Relaxed structures from a DFT study of an O vacancy holding one H in amorphous In-Ga-Zn oxide (In:Ga:Zn = 4:2:3)

They can include metastable forms and reference structures, such as a clean host or a free molecule. Learned potentials proposed many of the starting structures, and made any amorphous part.

A periodic cell (Ga16HIn32O95Zn24, charge +1), relaxed in r2SCAN:
168
Lattice="13.0345 0 0 0 13.0345 0 0 0 13.0345" pbc="T T T"
Zn 8.765 0.219 0.053
In 12.439 6.323 0.101
O 10.722 7.652 0.29
O 0.339 1.104 0.453
In 8.198 4.01 0.474
O 12.74 4.262 0.504
In 3.243 5.659 0.735
O 5.835 0.357 0.821
O 7.743 8.459 0.85
Zn 9.063 6.926 0.96
O 8.202 11.611 0.988
O 6.068 3.569 1.13
Zn 1.6 8.562 1.176
O 8.271 1.757 1.426
Zn 11.302 9.048 1.526
O 4.635 10.226 1.462
In 11.793 12.862 1.509
O 3.168 0.513 1.648
Ga 6.438 1.835 1.724
H 5.817 6.397 1.736
O 12.069 10.781 1.651
O 12.931 7.642 1.775
In 6.205 11.539 1.774
Ga 1.448 0.931 1.873
O 3.087 7.474 1.858
O 11.425 2.235 1.97
O 8.768 5.335 2.13
O 1.839 10.242 2.053
Zn 12.807 3.53 2.478
Zn 5.459 4.901 2.453
Zn 7.88 8.862 2.742
O 3.459 5.062 2.839
Zn 9.2 11.264 2.762
O 9.871 9.352 2.858
Ga 0.408 10.861 2.938
In 9.681 1.821 3.01
O 1.293 2.346 3.022
Zn 3.473 10.711 2.953
O 0.428 12.771 2.961
O 10.305 12.81 3.12
Zn 4.178 0.663 3.37
O 5.7 1.831 3.382
O 7.386 10.666 3.357
O 4.98 11.938 3.526
Ga 3.188 6.907 3.566
In 0.005 6.801 3.677
O 0.543 4.811 3.806
Ga 7.959 5.579 3.762
O 7.638 7.442 3.982
In 2.47 3.677 4.114
O 8.46 3.027 4.22
O 6.314 4.793 4.165
O 12.798 9.836 4.352
O 1.683 7.561 4.61
Zn 1.014 1 4.696
In 10.8 9.259 4.745
O 2.547 10.825 4.669
O 11.412 7.273 4.786
Zn 6.235 11.192 4.826
O 3.016 0.88 4.885
O 10.797 1.939 4.879
In 6.485 2.692 5.073
O 4.128 6.887 5.078
O 10.012 11.08 5.324
In 11.076 12.931 5.275
Ga 9.842 3.469 5.423
O 8.806 5.411 5.384
O 4.048 3.57 5.484
O 11.25 4.686 5.605
Ga 7.699 8.009 5.725
In 1.42 9.473 5.673
Zn 3.372 12.134 5.749
O 1.298 2.798 5.771
O 0.005 12.914 5.857
In 5.228 5.422 6.01
Ga 10.341 6.329 5.989
O 7.178 9.797 6.068
O 6.959 0.944 6.234
In 0.07 4.317 6.327
O 9.481 8.172 6.28
O 5.09 11.379 6.431
Zn 2.705 6.864 6.576
In 3.086 2.057 6.784
O 6.476 3.896 6.827
O 6.364 7.273 6.75
O 3.149 8.79 6.973
In 5.292 9.214 6.99
In 8.81 10.957 6.983
O 10.181 0.001 7.234
O 9.26 3.274 7.18
O 1.178 5.804 7.274
Zn 8.043 5.08 7.358
O 0.496 10.294 7.371
O 2.831 13.004 7.459
In 8.505 1.282 7.654
O 3.997 5.766 7.749
In 0.923 12.294 7.676
In 5.687 12.965 7.706
O 9.758 6.026 7.768
O 4.788 1.898 8.08
O 11.727 7.803 8.214
Ga 9.875 7.951 8.334
O 7.745 12.253 8.284
O 12.248 4.048 8.357
O 2.191 2.817 8.617
Ga 6.014 3.346 8.637
Ga 10.432 3.809 8.582
Zn 2.576 4.74 8.611
O 9.35 9.796 8.566
Ga 11.125 0.386 8.822
O 12.926 0.635 8.864
Zn 12.777 9.328 8.856
O 6.917 5.098 9.006
O 5.105 9.53 9.024
In 12.943 6.304 9.142
In 2.964 9.014 9.074
O 10.207 1.928 9.223
O 7.236 2.029 9.203
Zn 0.343 2.571 9.192
O 1.149 8.061 9.527
In 5.092 6.106 9.617
O 2.215 10.888 9.7
O 5.119 12.538 9.651
Zn 3.647 2.04 9.816
O 4.652 3.973 9.883
O 10.615 12.137 9.983
O 9.553 4.329 10.052
O 1.451 5.184 10.14
O 9.382 7.572 10.094
In 8.689 11.343 10.067
O 3.668 7.424 10.199
Ga 3.464 12.086 10.274
In 8.255 5.863 10.514
Ga 6.05 9.095 10.54
Zn 6.371 0.638 10.65
O 6.584 7.296 10.612
O 12.265 9.83 10.674
In 8.754 2.45 10.771
O 2.628 0.649 10.894
O 12.107 6.665 11.113
Zn 2.019 7.167 11.12
O 7.302 10.296 11.116
O 8.165 0.329 11.226
O 0.067 2.506 11.172
In 10.852 8.393 11.267
Zn 1.049 10.333 11.363
Zn 0.792 0.64 11.527
O 4.961 1.718 11.455
Ga 11.393 11.535 11.565
O 7.23 3.608 11.662
In 1.287 4.09 11.917
O 10.003 10.297 11.943
O 0.117 11.946 11.869
In 5.166 3.718 12.046
O 3.871 11.573 12.04
O 5.194 8.884 12.173
O 4.809 5.772 12.388
O 2.202 9.134 12.396
O 9.79 3.025 12.524
O 8.066 5.987 12.612
O 1.514 6.206 12.724
O 10.749 0.11 12.774
In 3.979 0.49 12.8
Zn 8.265 10.038 12.823
In 11.682 2.421 12.865
O 3.07 3.676 12.889
In 6.25 7.198 12.893
Ga 3.861 9.912 12.864

A periodic cell (Ga16HIn32O95Zn24, charge +1), relaxed in HSE06:
168
Lattice="13.0345 0 0 0 13.0345 0 0 0 13.0345" pbc="T T T"
Zn 8.751 0.219 0.041
In 12.526 6.315 0.174
O 10.792 7.567 0.365
O 0.301 1.098 0.471
In 8.195 3.968 0.463
O 12.777 4.247 0.511
In 3.283 5.674 0.737
O 5.818 0.377 0.829
O 7.783 8.405 0.811
Zn 9.096 6.858 0.93
O 8.149 11.609 0.953
O 6.052 3.567 1.132
Zn 1.655 8.563 1.216
Zn 10.976 9.368 1.206
O 8.264 1.775 1.436
O 4.634 10.216 1.447
O 3.151 0.557 1.627
In 11.759 12.93 1.561
Ga 6.43 1.846 1.73
H 5.811 6.382 1.712
O 12.038 10.871 1.7
In 6.165 11.553 1.748
O 0.089 7.508 1.788
Ga 1.433 0.949 1.877
O 3.184 7.492 1.864
O 11.405 2.255 1.972
O 8.749 5.28 2.109
O 1.815 10.273 2.05
Zn 12.817 3.542 2.482
Zn 5.437 4.879 2.464
Zn 7.844 8.877 2.698
O 3.425 5.068 2.84
O 9.797 9.45 2.784
Zn 9.117 11.35 2.786
Zn 3.454 10.712 2.937
Ga 0.384 10.881 2.933
In 9.668 1.884 3.027
O 1.301 2.372 3.016
O 0.435 12.802 2.978
O 10.248 12.882 3.141
O 7.327 10.682 3.327
Zn 4.163 0.695 3.36
O 5.71 1.839 3.393
O 4.939 11.96 3.488
Ga 3.185 6.913 3.567
Ga 7.947 5.568 3.736
In 0.007 6.798 3.691
O 0.506 4.803 3.87
O 7.597 7.426 3.91
In 2.434 3.709 4.136
O 8.463 3.061 4.244
O 6.306 4.79 4.17
O 12.798 9.888 4.372
O 1.681 7.569 4.621
In 10.794 9.306 4.609
Zn 1.004 1.016 4.69
O 11.413 7.315 4.747
O 2.585 10.782 4.691
Zn 6.166 11.201 4.794
O 3.005 0.886 4.885
O 10.779 1.999 4.905
In 6.497 2.714 5.067
O 4.1 6.855 5.088
O 8.824 5.432 5.346
O 10.005 11.13 5.288
In 11.027 12.988 5.304
Ga 9.839 3.548 5.45
O 4.009 3.587 5.493
Ga 7.68 8.006 5.647
O 11.223 4.775 5.736
In 1.417 9.472 5.668
Zn 3.353 12.138 5.746
O 1.28 2.81 5.786
O 12.988 12.956 5.85
In 5.214 5.417 6.012
Ga 10.297 6.451 5.971
O 7.108 9.784 6.003
O 9.463 8.316 6.077
O 6.955 0.982 6.222
In 0.049 4.319 6.351
O 5.078 11.399 6.431
Zn 2.704 6.853 6.593
O 6.369 7.27 6.699
In 3.073 2.056 6.772
O 6.476 3.914 6.827
In 8.781 10.838 6.885
O 3.17 8.778 6.994
In 5.293 9.196 6.983
O 9.274 3.277 7.21
O 10.183 0.005 7.282
O 1.165 5.793 7.302
Zn 8.026 5.116 7.372
O 0.525 10.305 7.373
O 2.773 13.014 7.44
In 8.502 1.276 7.609
In 0.873 12.317 7.624
O 9.563 6.282 7.711
In 5.678 12.98 7.673
O 4.01 5.754 7.765
O 4.785 1.89 8.055
O 7.728 12.22 8.154
O 11.722 7.786 8.278
O 12.257 3.938 8.356
Ga 9.876 7.999 8.435
O 9.276 9.783 8.535
O 2.198 2.785 8.616
Ga 6.016 3.337 8.625
Ga 10.48 3.632 8.621
Zn 2.579 4.714 8.606
Ga 11.09 0.283 8.901
O 12.883 0.557 8.911
Zn 12.806 9.322 8.851
O 6.927 5.074 9.04
O 5.173 9.508 9.015
In 3.019 8.997 9.084
O 7.246 2.013 9.17
Zn 0.361 2.506 9.209
In 13.001 6.328 9.18
O 10.192 1.844 9.284
O 1.189 8.071 9.54
In 5.107 6.078 9.632
O 5.135 12.545 9.623
O 2.287 10.83 9.749
Zn 3.637 2.014 9.806
O 4.67 3.956 9.881
In 8.555 11.463 9.941
O 9.554 4.313 9.993
O 1.462 5.157 10.129
O 10.535 12.04 10.079
O 3.711 7.418 10.204
O 9.445 7.599 10.203
Ga 3.5 12.066 10.288
In 8.307 5.88 10.482
Ga 6.125 9.07 10.521
Zn 6.336 0.703 10.636
O 6.621 7.272 10.592
O 12.246 9.809 10.662
In 8.74 2.445 10.766
O 2.627 0.603 10.907
Zn 2.067 7.2 11.15
O 7.463 10.215 11.069
O 8.126 0.309 11.195
O 0.099 2.499 11.197
O 12.197 6.622 11.169
In 10.966 8.315 11.345
Zn 1.058 10.315 11.346
O 4.914 1.719 11.455
Zn 0.789 0.611 11.554
O 7.208 3.481 11.705
Ga 11.379 11.497 11.667
In 1.319 4.096 11.913
O 0.112 11.914 11.864
O 3.951 11.57 12.043
In 5.157 3.708 12.052
O 5.281 8.903 12.159
O 4.84 5.765 12.376
O 2.241 9.126 12.403
O 10.277 10.125 12.415
O 9.803 2.997 12.499
O 8.08 5.922 12.572
O 1.58 6.17 12.704
O 10.727 0.062 12.802
In 3.972 0.48 12.802
Ga 3.907 9.893 12.836
Zn 8.312 10.021 12.816
In 11.703 2.458 12.869
O 3.091 3.693 12.886
In 6.288 7.171 12.869
